Relaxed point defects in MgTiO3 (R3c)

Each is one defect in a periodic cell, named by the atoms that it adds and removes. Nearby atoms may have rearranged, and its site needn't be the most stable one. Unless it was free, the lattice is the bulk crystal's, which may come from another functional.

O in place of one Ti atom (Mg16O49Ti15, charge +1, atomic moments summing to 2.5 μB), loosely relaxed in r2SCAN:
80
Lattice="-5.0692 -8.7801 0 -10.1384 0 0 -5.0692 -2.9267 -9.1589" pbc="T T T"
Mg -7.652 -7.32 -9.152
Mg -12.64 -7.331 -9.131
Mg -10.153 -2.932 -9.119
Mg -5.08 -2.911 -9.028
Ti -15.258 -6.04 -8.594
Ti -12.676 -10.266 -8.503
Ti -17.748 -10.227 -8.48
Ti -10.131 -5.855 -8.509
O -14.312 -4.466 -7.982
O -9.207 -10.353 -7.77
O -6.697 -2.823 -7.795
O -14.35 -10.446 -7.65
O -17.06 -8.664 -7.664
O -12.003 -8.706 -7.682
O -14.231 -7.254 -7.678
O -9.128 -7.17 -7.654
O -11.772 -6.08 -7.673
O -9.49 -4.333 -7.658
O -6.69 -5.99 -7.649
O -11.682 -2.813 -7.626
Mg -10.104 -8.829 -6.91
Mg -12.621 -4.452 -6.888
Mg -7.6 -4.328 -6.915
Mg -15.217 -8.807 -6.831
Ti -12.667 -7.384 -6.236
Ti -7.582 -7.325 -6.212
Ti -10.138 -2.912 -6.232
O -4.918 -3.104 -5.571
O -5.606 -4.25 -5.517
O -15.888 -10.197 -5.362
O -10.992 -9.813 -5.38
O -13.685 -8.664 -5.359
O -8.58 -8.63 -5.374
O -16.076 -7.507 -5.368
O -11.014 -7.506 -5.367
O -13.301 -5.819 -5.401
O -8.168 -5.715 -5.382
O -11.169 -4.247 -5.369
O -13.686 -3.196 -5.431
O -8.433 -3.139 -5.395
Mg -10.109 -5.848 -4.607
Mg -7.62 -10.206 -4.548
Mg -15.111 -5.957 -4.511
Mg -7.672 -1.473 -4.533
Ti -15.223 -8.795 -3.907
Ti -10.155 -8.75 -3.882
Ti -12.627 -4.478 -3.889
Ti -7.7 -4.377 -3.883
O -4.129 -1.369 -3.168
O -6.749 -8.97 -3.099
O -14.541 -7.28 -3.071
O -9.448 -7.187 -3.112
O -11.662 -5.777 -3.083
O -6.594 -5.694 -3.148
O -4.174 -4.59 -3.126
O -9.301 -4.525 -3.077
O -12.051 -2.874 -3.145
O -6.916 -2.861 -3.15
O -9.157 -1.349 -3.083
O -11.802 -8.948 -3.015
Mg -7.582 -7.294 -2.288
Mg -10.195 -2.883 -2.284
Mg -5.076 -2.946 -2.277
Mg -12.689 -7.313 -2.234
Ti -10.117 -5.909 -1.63
Ti -5.07 -5.862 -1.626
Ti -7.589 -1.403 -1.626
Ti -2.549 -1.44 -1.627
O -8.326 -8.696 -0.855
O -13.334 -8.703 -0.797
O -11.103 -7.197 -0.801
O -6.067 -7.182 -0.82
O -13.533 -6.019 -0.837
O -8.477 -6.008 -0.835
O -10.845 -4.324 -0.826
O -5.725 -4.325 -0.812
O -8.606 -2.799 -0.771
O -3.539 -2.796 -0.812
O -11.056 -1.651 -0.827
O -5.959 -1.651 -0.796

O in place of one Ti atom (Mg16O49Ti15, charge -1, atomic moments summing to 0.9 μB), loosely relaxed in r2SCAN:
80
Lattice="-5.0692 -8.7801 0 -10.1384 0 0 -5.0692 -2.9267 -9.1589" pbc="T T T"
Mg -12.652 -7.326 -9.148
Mg -5.067 -2.929 -8.953
Ti -12.684 -10.257 -8.509
Ti -17.736 -10.216 -8.543
Ti -15.201 -5.867 -8.531
Ti -10.137 -5.856 -8.508
O -9.197 -10.315 -7.841
O -14.489 -4.436 -7.812
O -6.736 -2.807 -7.789
O -14.375 -10.424 -7.687
O -17.051 -8.688 -7.699
O -11.983 -8.714 -7.657
O -14.198 -7.232 -7.688
O -9.162 -7.208 -7.692
O -11.791 -6.029 -7.674
O -6.748 -6.047 -7.698
O -9.476 -4.335 -7.676
O -11.695 -2.817 -7.691
Mg -10.09 -8.869 -6.885
Mg -15.213 -8.777 -6.867
Mg -12.773 -4.351 -6.895
Mg -7.546 -4.34 -6.877
Ti -12.67 -7.329 -6.257
Ti -7.593 -7.302 -6.253
Ti -10.154 -2.907 -6.257
O -10.667 -10.285 -5.362
O -15.882 -10.169 -5.392
O -13.641 -8.67 -5.398
O -8.58 -8.639 -5.392
O -11.011 -7.575 -5.392
O -16.081 -7.512 -5.392
O -13.339 -5.769 -5.413
O -8.319 -5.809 -5.411
O -6.242 -4.519 -5.364
O -11.242 -4.211 -5.407
O -8.521 -3.105 -5.404
O -13.7 -2.906 -5.394
O -4.955 -2.778 -5.009
Mg -15.186 -5.877 -4.57
Mg -10.166 -5.826 -4.611
Mg -7.604 -1.501 -4.57
Mg -7.574 -10.161 -4.529
Ti -15.187 -8.779 -3.937
Ti -10.099 -8.722 -3.903
Ti -12.659 -4.421 -3.917
Ti -7.593 -4.43 -3.923
O -11.778 -8.982 -3.136
O -6.699 -8.95 -3.096
O -14.521 -7.256 -3.12
O -9.438 -7.219 -3.109
O -11.698 -5.762 -3.144
O -6.619 -5.756 -3.054
O -9.319 -4.589 -3.143
O -4.201 -4.565 -3.143
O -12.022 -2.858 -3.12
O -6.923 -2.887 -3.144
O -9.138 -1.354 -3.125
O -4.059 -1.289 -3.078
Mg -12.662 -7.338 -2.286
Mg -7.587 -7.322 -2.251
Mg -10.142 -2.93 -2.304
Mg -5.058 -2.915 -2.302
Ti -10.113 -5.837 -1.656
Ti -5.064 -5.87 -1.631
Ti -7.618 -1.474 -1.641
Ti -2.524 -1.451 -1.62
O -11.104 -7.205 -0.868
O -13.505 -6.006 -0.892
O -10.826 -4.329 -0.857
O -8.575 -2.862 -0.878
O -13.337 -8.736 -0.844
O -8.306 -8.698 -0.847
O -6.041 -7.193 -0.805
O -8.477 -6.016 -0.829
O -5.722 -4.327 -0.819
O -3.522 -2.797 -0.82
O -5.949 -1.66 -0.83
O -11.014 -1.645 -0.828
Mg -2.535 -4.38 0
Mg -5.089 -0.004 0

O in place of one Ti atom (Mg16O49Ti15, charge -3, atomic moments summing to 0.9 μB), loosely relaxed in r2SCAN:
80
Lattice="-5.0692 -8.7801 0 -10.1384 0 0 -5.0692 -2.9267 -9.1589" pbc="T T T"
Mg -12.67 -7.32 -9.153
Mg -5.069 -2.935 -8.922
Ti -17.734 -10.225 -8.53
Ti -12.686 -10.245 -8.509
Ti -15.21 -5.878 -8.539
Ti -10.129 -5.859 -8.508
O -9.195 -10.316 -7.811
O -14.477 -4.451 -7.818
O -6.745 -2.808 -7.79
O -14.368 -10.413 -7.69
O -17.048 -8.696 -7.701
O -12.002 -8.684 -7.687
O -14.218 -7.231 -7.702
O -9.178 -7.231 -7.703
O -11.804 -6.014 -7.707
O -6.759 -6.047 -7.706
O -9.447 -4.34 -7.686
O -11.664 -2.831 -7.71
Mg -15.216 -8.771 -6.857
Mg -12.744 -4.364 -6.906
Mg -10.149 -8.905 -6.836
Mg -7.504 -4.347 -6.831
Ti -12.655 -7.305 -6.237
Ti -7.635 -7.303 -6.239
Ti -10.147 -2.932 -6.246
O -15.882 -10.179 -5.394
O -8.578 -8.664 -5.407
O -13.674 -8.639 -5.387
O -16.099 -7.515 -5.389
O -11.042 -7.374 -5.401
O -13.365 -5.762 -5.415
O -8.37 -5.845 -5.422
O -11.146 -4.257 -5.397
O -13.338 -3.079 -5.419
O -8.519 -3.095 -5.403
O -10.933 -9.872 -5.296
O -6.27 -4.51 -5.288
O -4.614 -2.952 -5.348
Mg -15.208 -5.858 -4.58
Mg -7.618 -1.481 -4.571
Mg -7.587 -10.178 -4.528
Mg -10.137 -5.829 -4.544
Ti -10.223 -8.834 -3.978
Ti -7.515 -4.422 -3.978
Ti -15.196 -8.77 -3.944
Ti -12.654 -4.407 -3.918
O -6.716 -8.95 -3.103
O -14.527 -7.253 -3.112
O -9.483 -7.222 -3.115
O -11.71 -5.755 -3.12
O -9.302 -4.586 -3.129
O -4.181 -4.574 -3.121
O -12 -2.861 -3.086
O -6.934 -2.852 -3.109
O -9.165 -1.35 -3.124
O -4.062 -1.332 -3.098
O -11.833 -8.95 -3.02
O -6.611 -5.774 -3.018
Mg -12.676 -7.313 -2.251
Mg -7.639 -7.334 -2.285
Mg -10.125 -2.949 -2.296
Mg -5.067 -2.922 -2.335
Ti -10.096 -5.86 -1.703
Ti -5.095 -5.878 -1.632
Ti -7.606 -1.462 -1.641
Ti -2.534 -1.46 -1.633
O -8.314 -8.707 -0.854
O -13.525 -6.011 -0.874
O -10.821 -4.336 -0.86
O -8.583 -2.855 -0.876
O -13.361 -8.737 -0.807
O -11.117 -7.192 -0.845
O -6.043 -7.211 -0.795
O -8.471 -6.03 -0.83
O -5.733 -4.326 -0.822
O -3.527 -2.812 -0.821
O -5.942 -1.658 -0.816
O -11.023 -1.636 -0.828
Mg -10.154 -8.773 -0.001
Mg -12.663 -4.396 0

Mg in place of one O atom (Mg17O47Ti16, charge +2), loosely relaxed in r2SCAN:
80
Lattice="-5.0692 -8.7801 0 -10.1384 0 0 -5.0692 -2.9267 -9.1589" pbc="T T T"
Mg -12.665 -7.297 -9.12
Mg -7.625 -7.313 -9.127
Mg -10.139 -2.928 -9.121
Ti -15.237 -5.942 -8.569
Ti -17.704 -10.23 -8.536
Ti -12.708 -10.193 -8.532
Ti -10.137 -5.845 -8.374
O -9.312 -10.392 -7.755
O -14.436 -4.356 -7.818
O -6.608 -2.845 -7.781
O -14.324 -10.43 -7.665
O -17.094 -8.712 -7.668
O -14.219 -7.201 -7.679
O -6.708 -6.035 -7.661
O -11.695 -2.771 -7.657
O -12.014 -8.74 -7.636
O -9.141 -7.188 -7.61
O -11.798 -6.055 -7.603
O -9.482 -4.306 -7.606
Mg -15.22 -8.774 -6.848
Mg -10.137 -8.767 -6.833
Mg -12.633 -4.387 -6.833
Mg -7.604 -4.385 -6.84
Ti -5.024 -3.028 -6.707
Ti -12.697 -7.307 -6.191
Ti -7.617 -7.323 -6.192
Ti -10.13 -2.9 -6.194
O -15.871 -10.163 -5.375
O -8.616 -8.651 -5.352
O -13.697 -8.635 -5.373
O -11.042 -7.551 -5.352
O -16.103 -7.506 -5.376
O -13.355 -5.772 -5.365
O -8.264 -5.766 -5.363
O -11.151 -4.242 -5.357
O -6.018 -4.186 -5.444
O -13.628 -3.083 -5.443
O -8.478 -3.088 -5.364
Mg -17.735 -10.24 -4.608
Mg -12.738 -10.196 -4.552
Mg -5.097 -5.857 -4.595
Mg -10.154 -5.847 -4.573
Mg -5.093 -2.883 -4.247
Ti -15.232 -8.76 -3.926
Ti -10.158 -8.728 -3.887
Ti -12.648 -4.39 -3.93
Ti -7.658 -4.408 -3.936
O -6.8 -2.854 -3.153
O -11.807 -8.97 -3.092
O -6.761 -8.968 -3.102
O -14.567 -7.219 -3.096
O -9.473 -7.175 -3.075
O -11.701 -5.716 -3.083
O -6.621 -5.701 -3.11
O -9.269 -4.547 -3.087
O -4.271 -4.418 -3.142
O -12.034 -2.851 -3.109
O -4.194 -1.462 -3.138
O -9.156 -1.317 -3.086
Mg -12.694 -7.306 -2.292
Mg -7.603 -7.299 -2.293
Mg -10.153 -2.909 -2.304
Mg -5.08 -2.92 -1.908
Ti -10.129 -5.864 -1.639
Ti -5.084 -5.834 -1.646
Ti -7.61 -1.453 -1.627
Ti -2.541 -1.462 -1.641
O -8.577 -2.832 -0.873
O -13.331 -8.695 -0.836
O -8.301 -8.714 -0.843
O -11.14 -7.184 -0.789
O -6.09 -7.158 -0.848
O -13.56 -6.009 -0.845
O -8.485 -6.033 -0.774
O -10.813 -4.308 -0.8
O -11.032 -1.658 -0.848
O -5.725 -4.345 -0.708
O -3.516 -2.766 -0.71
O -5.993 -1.643 -0.705
Mg -15.226 -8.758 -0.26

Mg in place of one O atom (Mg17O47Ti16, charge +4), loosely relaxed in r2SCAN:
80
Lattice="-5.0692 -8.7801 0 -10.1384 0 0 -5.0692 -2.9267 -9.1589" pbc="T T T"
Mg -12.644 -7.306 -9.112
Mg -7.654 -7.302 -9.138
Mg -10.134 -2.911 -9.112
Ti -15.247 -5.996 -8.585
Ti -17.707 -10.23 -8.524
Ti -12.708 -10.219 -8.518
Ti -10.135 -5.801 -8.392
O -14.347 -4.4 -7.868
O -9.334 -10.415 -7.746
O -17.117 -8.708 -7.653
O -14.21 -7.21 -7.665
O -6.579 -2.839 -7.748
O -14.325 -10.427 -7.648
O -12.009 -8.769 -7.606
O -9.091 -7.123 -7.631
O -11.764 -6.092 -7.583
O -6.674 -6.031 -7.638
O -9.489 -4.286 -7.592
O -11.695 -2.763 -7.641
Mg -10.098 -8.676 -7.021
Mg -15.234 -8.78 -6.841
Mg -12.561 -4.42 -6.831
Mg -7.608 -4.374 -6.841
Ti -4.931 -3.188 -6.813
Ti -12.712 -7.337 -6.184
Ti -7.627 -7.329 -6.197
Ti -10.133 -2.878 -6.191
O -5.98 -4.16 -5.489
O -13.691 -3.033 -5.489
O -15.878 -10.161 -5.354
O -8.705 -8.692 -5.398
O -13.711 -8.636 -5.352
O -11.017 -7.629 -5.352
O -16.129 -7.514 -5.366
O -13.331 -5.778 -5.358
O -8.254 -5.762 -5.354
O -8.473 -3.08 -5.357
O -11.163 -4.227 -5.338
Mg -7.623 -10.242 -4.615
Mg -15.228 -5.882 -4.598
Mg -10.155 -5.826 -4.601
Mg -7.832 -1.424 -4.444
Mg -5.046 -3.032 -4.211
Ti -15.287 -8.742 -3.909
Ti -10.112 -8.608 -3.859
Ti -12.607 -4.426 -3.902
Ti -7.686 -4.416 -3.928
O -4.265 -1.459 -3.25
O -11.794 -8.971 -3.158
O -6.789 -2.82 -3.218
O -6.809 -8.959 -3.097
O -14.588 -7.225 -3.084
O -11.674 -5.744 -3.077
O -6.62 -5.672 -3.117
O -9.281 -4.558 -3.076
O -4.241 -4.454 -3.122
O -12.058 -2.851 -3.106
O -9.441 -7.174 -3.039
O -9.206 -1.29 -3.029
Mg -12.703 -7.322 -2.297
Mg -7.577 -7.271 -2.257
Mg -10.168 -2.906 -2.308
Mg -5.088 -2.88 -1.912
Ti -10.135 -5.852 -1.589
Ti -5.072 -5.808 -1.645
Ti -7.616 -1.458 -1.606
Ti -2.524 -1.452 -1.631
O -8.57 -2.848 -0.874
O -13.311 -8.69 -0.835
O -8.292 -8.707 -0.828
O -11.134 -7.179 -0.781
O -6.1 -7.123 -0.837
O -13.565 -6.018 -0.826
O -8.496 -6.023 -0.755
O -10.84 -4.308 -0.791
O -11.032 -1.66 -0.83
O -5.712 -4.324 -0.708
O -3.522 -2.739 -0.726
O -5.995 -1.626 -0.696
Mg -15.226 -8.724 -0.345

Mg in place of one O atom (Mg17O47Ti16, charge +3, atomic moments summing to 0.5 μB), loosely relaxed in r2SCAN:
80
Lattice="-5.0692 -8.7801 0 -10.1384 0 0 -5.0692 -2.9267 -9.1589" pbc="T T T"
Mg -12.656 -7.301 -9.118
Mg -7.641 -7.308 -9.13
Mg -10.136 -2.921 -9.117
Ti -15.244 -5.966 -8.578
Ti -17.707 -10.229 -8.529
Ti -12.709 -10.207 -8.527
Ti -10.137 -5.825 -8.382
O -14.406 -4.364 -7.835
O -6.594 -2.845 -7.77
O -14.324 -10.429 -7.658
O -9.318 -10.4 -7.749
O -17.103 -8.71 -7.663
O -14.216 -7.202 -7.673
O -6.692 -6.034 -7.651
O -11.695 -2.767 -7.651
O -12.012 -8.755 -7.625
O -9.119 -7.16 -7.62
O -11.784 -6.071 -7.596
O -9.486 -4.297 -7.6
Mg -10.118 -8.726 -6.919
Mg -15.226 -8.778 -6.845
Mg -12.6 -4.401 -6.833
Mg -7.607 -4.379 -6.841
Ti -4.982 -3.098 -6.745
Ti -12.703 -7.321 -6.189
Ti -7.619 -7.327 -6.194
Ti -10.131 -2.891 -6.192
O -5.999 -4.18 -5.462
O -13.651 -3.066 -5.459
O -15.872 -10.162 -5.367
O -8.654 -8.673 -5.377
O -13.701 -8.637 -5.365
O -11.028 -7.584 -5.354
O -16.113 -7.509 -5.371
O -13.342 -5.777 -5.363
O -8.258 -5.765 -5.358
O -8.475 -3.087 -5.36
O -11.156 -4.236 -5.349
Mg -17.744 -10.239 -4.611
Mg -5.092 -5.866 -4.595
Mg -10.156 -5.839 -4.584
Mg -12.808 -10.201 -4.502
Mg -5.077 -2.936 -4.233
Ti -15.254 -8.752 -3.918
Ti -10.139 -8.673 -3.881
Ti -12.634 -4.403 -3.919
Ti -7.671 -4.412 -3.93
O -6.797 -2.841 -3.176
O -4.218 -1.456 -3.179
O -11.799 -8.969 -3.12
O -6.778 -8.964 -3.101
O -14.575 -7.219 -3.093
O -9.461 -7.187 -3.063
O -11.69 -5.725 -3.081
O -6.623 -5.689 -3.113
O -9.275 -4.557 -3.079
O -4.262 -4.427 -3.137
O -12.042 -2.852 -3.109
O -9.173 -1.307 -3.066
Mg -12.698 -7.312 -2.294
Mg -7.592 -7.289 -2.278
Mg -10.159 -2.905 -2.309
Mg -5.084 -2.904 -1.909
Ti -10.136 -5.859 -1.615
Ti -5.079 -5.822 -1.646
Ti -7.614 -1.454 -1.617
Ti -2.536 -1.458 -1.639
O -8.577 -2.837 -0.869
O -13.324 -8.692 -0.835
O -8.296 -8.712 -0.837
O -11.136 -7.182 -0.787
O -6.095 -7.143 -0.845
O -13.562 -6.013 -0.837
O -8.492 -6.029 -0.768
O -10.825 -4.311 -0.794
O -11.032 -1.662 -0.841
O -5.72 -4.336 -0.708
O -3.519 -2.754 -0.716
O -5.995 -1.636 -0.699
Mg -15.23 -8.745 -0.294

Mg in place of one Ti atom (Mg17O48Ti15, charge -1, atomic moments summing to 0.9 μB), loosely relaxed in r2SCAN:
80
Lattice="-5.0692 -8.7801 0 -10.1384 0 0 -5.0692 -2.9267 -9.1589" pbc="T T T"
Mg -17.73 -7.309 -9.153
Mg -12.682 -7.328 -9.151
Mg -15.214 -11.699 -9.149
Mg -5.073 -2.923 -9.105
Ti -17.748 -10.237 -8.506
Ti -12.671 -10.248 -8.511
Ti -10.146 -5.854 -8.499
Ti -15.191 -5.843 -8.509
O -14.337 -10.432 -7.681
O -9.236 -10.385 -7.715
O -17.059 -8.697 -7.679
O -12.007 -8.709 -7.69
O -14.214 -7.203 -7.683
O -9.149 -7.191 -7.671
O -11.801 -6.027 -7.683
O -6.724 -6.02 -7.675
O -14.527 -4.354 -7.71
O -9.474 -4.326 -7.683
O -11.686 -2.805 -7.678
O -6.643 -2.793 -7.708
Mg -15.194 -8.785 -6.86
Mg -7.601 -4.351 -6.881
Mg -10.149 -8.801 -6.841
Mg -12.699 -4.375 -6.834
Mg -5.044 -2.887 -6.311
Ti -12.668 -7.317 -6.224
Ti -7.58 -7.338 -6.24
Ti -10.139 -2.931 -6.219
O -15.877 -10.18 -5.384
O -13.665 -8.658 -5.386
O -8.562 -8.645 -5.396
O -16.076 -7.504 -5.386
O -11.009 -7.469 -5.41
O -13.347 -5.814 -5.387
O -8.23 -5.767 -5.397
O -11.092 -4.285 -5.395
O -8.483 -3.106 -5.391
O -10.827 -10.074 -5.332
O -6.124 -4.351 -5.332
O -13.467 -3.171 -5.333
Mg -12.663 -10.241 -4.582
Mg -2.549 -1.48 -4.567
Mg -15.186 -5.877 -4.538
Mg -10.137 -5.86 -4.545
Ti -10.183 -8.847 -3.963
Ti -12.701 -4.341 -3.951
Ti -15.207 -8.794 -3.929
Ti -7.604 -4.395 -3.898
O -11.815 -8.963 -3.064
O -6.724 -8.967 -3.103
O -14.544 -7.27 -3.086
O -9.481 -7.255 -3.123
O -11.685 -5.724 -3.113
O -6.624 -5.745 -3.071
O -9.271 -4.571 -3.105
O -4.207 -4.583 -3.088
O -11.996 -2.857 -3.066
O -6.918 -2.874 -3.106
O -9.146 -1.354 -3.103
O -4.079 -1.352 -3.092
Mg -12.668 -7.293 -2.281
Mg -7.634 -7.329 -2.282
Mg -10.136 -2.937 -2.267
Mg -5.061 -2.93 -2.267
Ti -10.151 -5.869 -1.671
Ti -5.074 -5.86 -1.631
Ti -2.529 -1.467 -1.64
Ti -7.606 -1.443 -1.637
O -13.35 -8.716 -0.802
O -8.284 -8.719 -0.821
O -11.133 -7.197 -0.817
O -6.057 -7.2 -0.81
O -13.544 -6.027 -0.82
O -8.492 -6.041 -0.829
O -10.801 -4.332 -0.818
O -5.738 -4.327 -0.801
O -8.583 -2.814 -0.831
O -3.524 -2.803 -0.802
O -5.95 -1.65 -0.809
O -11.015 -1.639 -0.808

Ti in place of one O atom (Mg16O47Ti17, charge +2), loosely relaxed in r2SCAN:
80
Lattice="-5.0692 -8.7801 0 -10.1384 0 0 -5.0692 -2.9267 -9.1589" pbc="T T T"
Mg -15.22 -11.697 -9.138
Mg -17.733 -7.314 -9.145
Mg -12.644 -7.302 -9.144
Ti -12.667 -10.248 -8.919
Ti -17.755 -10.226 -8.496
Ti -15.203 -5.899 -8.51
Ti -10.097 -5.833 -8.5
O -14.319 -10.418 -7.664
O -9.257 -10.424 -7.651
O -17.093 -8.706 -7.658
O -11.943 -8.744 -7.669
O -14.189 -7.216 -7.661
O -9.106 -7.156 -7.66
O -11.775 -6.053 -7.651
O -6.698 -6.065 -7.653
O -14.535 -4.325 -7.683
O -9.452 -4.312 -7.654
O -11.672 -2.798 -7.657
O -6.623 -2.817 -7.682
Mg -15.257 -8.749 -6.869
Mg -10.049 -8.727 -6.894
Mg -7.588 -4.454 -6.861
Mg -12.648 -4.39 -6.86
Ti -12.621 -10.245 -6.613
Ti -4.998 -3.034 -6.282
Ti -7.591 -7.314 -6.205
Ti -12.622 -7.239 -6.236
Ti -10.204 -2.917 -6.236
O -13.535 -8.793 -5.462
O -15.868 -10.165 -5.378
O -8.611 -8.66 -5.385
O -16.056 -7.511 -5.384
O -11.003 -7.534 -5.382
O -13.325 -5.781 -5.374
O -8.253 -5.77 -5.38
O -11.123 -4.262 -5.375
O -6.06 -4.241 -5.367
O -13.534 -3.113 -5.369
O -8.414 -2.969 -5.44
Mg -7.618 -10.243 -4.581
Mg -15.196 -5.848 -4.567
Mg -10.127 -5.839 -4.579
Mg -7.641 -1.467 -4.19
Ti -15.237 -8.778 -3.911
Ti -10.125 -8.745 -3.895
Ti -12.665 -4.376 -3.914
Ti -7.583 -4.394 -3.915
O -6.737 -8.974 -3.124
O -14.506 -7.262 -3.141
O -9.468 -7.206 -3.116
O -11.671 -5.722 -3.086
O -6.59 -5.717 -3.118
O -4.181 -4.583 -3.081
O -9.257 -4.53 -3.14
O -12.006 -2.85 -3.083
O -4.112 -1.367 -3.15
O -11.759 -8.97 -3.016
O -6.952 -2.882 -3.002
O -9.181 -1.302 -2.996
Mg -7.593 -7.301 -2.431
Mg -12.667 -7.317 -2.262
Mg -10.133 -2.92 -2.26
Mg -5.07 -2.926 -2.267
Ti -10.164 -5.839 -1.668
Ti -5.029 -5.825 -1.658
Ti -2.526 -1.5 -1.661
Ti -7.595 -1.463 -1.504
O -8.337 -8.729 -0.906
O -6.01 -7.245 -0.912
O -8.453 -5.97 -0.896
O -13.321 -8.7 -0.751
O -11.105 -7.165 -0.787
O -13.535 -6.045 -0.797
O -10.794 -4.304 -0.794
O -5.709 -4.347 -0.782
O -8.596 -2.805 -0.751
O -3.531 -2.809 -0.802
O -11.045 -1.648 -0.791
O -5.934 -1.658 -0.741
Mg -10.127 -0.015 -0.002

Ti in place of one O atom (Mg16O47Ti17, charge +4, atomic moments summing to 1.5 μB), loosely relaxed in r2SCAN:
80
Lattice="-5.0692 -8.7801 0 -10.1384 0 0 -5.0692 -2.9267 -9.1589" pbc="T T T"
Mg -15.223 -11.694 -9.142
Mg -12.631 -7.295 -9.141
Mg -7.605 -7.31 -9.14
Ti -12.644 -10.247 -9.027
Ti -17.765 -10.22 -8.488
Ti -15.208 -5.94 -8.514
Ti -10.084 -5.814 -8.506
O -14.298 -10.387 -7.683
O -11.949 -8.805 -7.665
O -9.085 -7.122 -7.661
O -14.516 -4.334 -7.676
O -6.639 -2.781 -7.668
O -9.282 -10.429 -7.629
O -17.115 -8.711 -7.648
O -14.181 -7.228 -7.646
O -11.756 -6.092 -7.63
O -6.68 -6.07 -7.635
O -9.46 -4.291 -7.644
O -11.658 -2.787 -7.637
Mg -10.038 -8.683 -6.962
Mg -15.281 -8.745 -6.862
Mg -7.592 -4.456 -6.867
Mg -12.62 -4.421 -6.875
Ti -12.711 -10.259 -6.624
Ti -4.943 -3.107 -6.343
Ti -7.6 -7.311 -6.195
Ti -12.622 -7.242 -6.231
Ti -10.252 -2.938 -6.225
O -13.518 -8.828 -5.462
O -8.406 -2.928 -5.455
O -15.862 -10.175 -5.372
O -8.647 -8.666 -5.391
O -11.003 -7.594 -5.378
O -16.066 -7.521 -5.372
O -13.312 -5.802 -5.365
O -8.245 -5.762 -5.369
O -11.126 -4.278 -5.364
O -6.053 -4.216 -5.38
O -13.529 -3.141 -5.378
Mg -7.632 -10.244 -4.594
Mg -15.198 -5.852 -4.577
Mg -10.12 -5.84 -4.581
Mg -7.706 -1.451 -4.144
Ti -15.261 -8.774 -3.893
Ti -10.101 -8.689 -3.865
Ti -12.662 -4.384 -3.899
Ti -7.579 -4.384 -3.907
O -4.124 -1.362 -3.174
O -6.758 -8.981 -3.124
O -14.515 -7.258 -3.141
O -9.454 -7.193 -3.094
O -11.659 -5.727 -3.074
O -6.572 -5.691 -3.12
O -4.175 -4.579 -3.072
O -9.251 -4.53 -3.135
O -12.011 -2.855 -3.074
O -11.751 -8.966 -3.035
O -6.958 -2.861 -3.006
O -9.207 -1.28 -2.955
Mg -7.565 -7.282 -2.514
Mg -12.674 -7.327 -2.262
Mg -10.128 -2.92 -2.259
Mg -5.076 -2.907 -2.274
Ti -10.184 -5.833 -1.661
Ti -5.005 -5.793 -1.676
Ti -2.513 -1.518 -1.674
Ti -7.594 -1.467 -1.485
O -8.332 -8.708 -0.911
O -6.016 -7.254 -0.934
O -8.429 -5.974 -0.899
O -11.1 -7.154 -0.775
O -13.542 -6.05 -0.782
O -10.791 -4.308 -0.778
O -5.698 -4.348 -0.775
O -3.532 -2.792 -0.802
O -11.056 -1.656 -0.774
O -13.304 -8.695 -0.731
O -8.597 -2.804 -0.733
O -5.935 -1.659 -0.728
Mg -10.117 -0.023 -0.038

Ti in place of one O atom (Mg16O47Ti17, charge +6), loosely relaxed in r2SCAN:
80
Lattice="-5.0692 -8.7801 0 -10.1384 0 0 -5.0692 -2.9267 -9.1589" pbc="T T T"
Mg -15.216 -11.692 -9.149
Mg -12.618 -7.288 -9.139
Mg -7.611 -7.306 -9.136
Ti -17.771 -10.213 -8.49
Ti -15.215 -5.994 -8.525
Ti -10.061 -5.796 -8.505
O -14.3 -10.338 -7.723
O -11.989 -8.891 -7.654
O -9.072 -7.099 -7.652
O -14.482 -4.363 -7.692
O -9.313 -10.446 -7.612
O -17.147 -8.716 -7.639
O -14.176 -7.25 -7.628
O -11.735 -6.138 -7.61
O -6.664 -6.076 -7.62
O -9.458 -4.266 -7.617
O -11.652 -2.787 -7.619
O -6.686 -2.69 -7.586
Mg -10.049 -8.659 -7.023
Mg -12.595 -4.464 -6.89
Mg -7.576 -4.451 -6.873
Mg -15.34 -8.713 -6.845
Ti -12.904 -10.258 -6.629
Ti -4.877 -3.178 -6.425
Ti -7.625 -7.303 -6.188
Ti -12.62 -7.243 -6.235
Ti -10.318 -2.968 -6.219
O -15.857 -10.183 -5.373
O -13.51 -8.866 -5.446
O -8.671 -8.663 -5.386
O -11.013 -7.679 -5.377
O -13.301 -5.821 -5.358
O -8.235 -5.743 -5.355
O -6.044 -4.165 -5.398
O -13.517 -3.166 -5.398
O -8.388 -2.86 -5.435
O -16.092 -7.523 -5.349
O -11.136 -4.306 -5.349
Mg -7.647 -10.245 -4.605
Mg -15.202 -5.843 -4.599
Mg -10.108 -5.847 -4.58
Mg -7.772 -1.427 -4.08
Ti -15.283 -8.766 -3.874
Ti -12.651 -4.386 -3.891
Ti -7.57 -4.361 -3.9
Ti -10.089 -8.665 -3.836
O -4.135 -1.366 -3.194
O -6.78 -8.992 -3.119
O -14.519 -7.248 -3.148
O -9.448 -7.174 -3.076
O -11.648 -5.735 -3.06
O -6.545 -5.651 -3.122
O -4.165 -4.563 -3.07
O -9.238 -4.524 -3.133
O -12.01 -2.859 -3.067
O -11.746 -8.97 -3.035
O -6.963 -2.833 -2.997
O -9.243 -1.253 -2.899
Mg -7.543 -7.252 -2.662
Mg -12.682 -7.341 -2.266
Mg -10.12 -2.926 -2.254
Mg -5.078 -2.888 -2.274
Ti -10.203 -5.84 -1.667
Ti -4.964 -5.746 -1.71
Ti -2.5 -1.532 -1.678
Ti -7.582 -1.479 -1.46
O -5.975 -7.285 -0.977
O -8.312 -8.695 -0.885
O -8.386 -5.979 -0.909
O -11.091 -7.146 -0.755
O -13.541 -6.057 -0.771
O -5.683 -4.357 -0.758
O -10.789 -4.319 -0.769
O -3.535 -2.78 -0.793
O -13.272 -8.692 -0.715
O -8.596 -2.808 -0.715
O -11.069 -1.668 -0.749
O -5.928 -1.662 -0.703
Mg -10.078 -0.057 -0.094
Ti -7.489 -7.3 -0.016
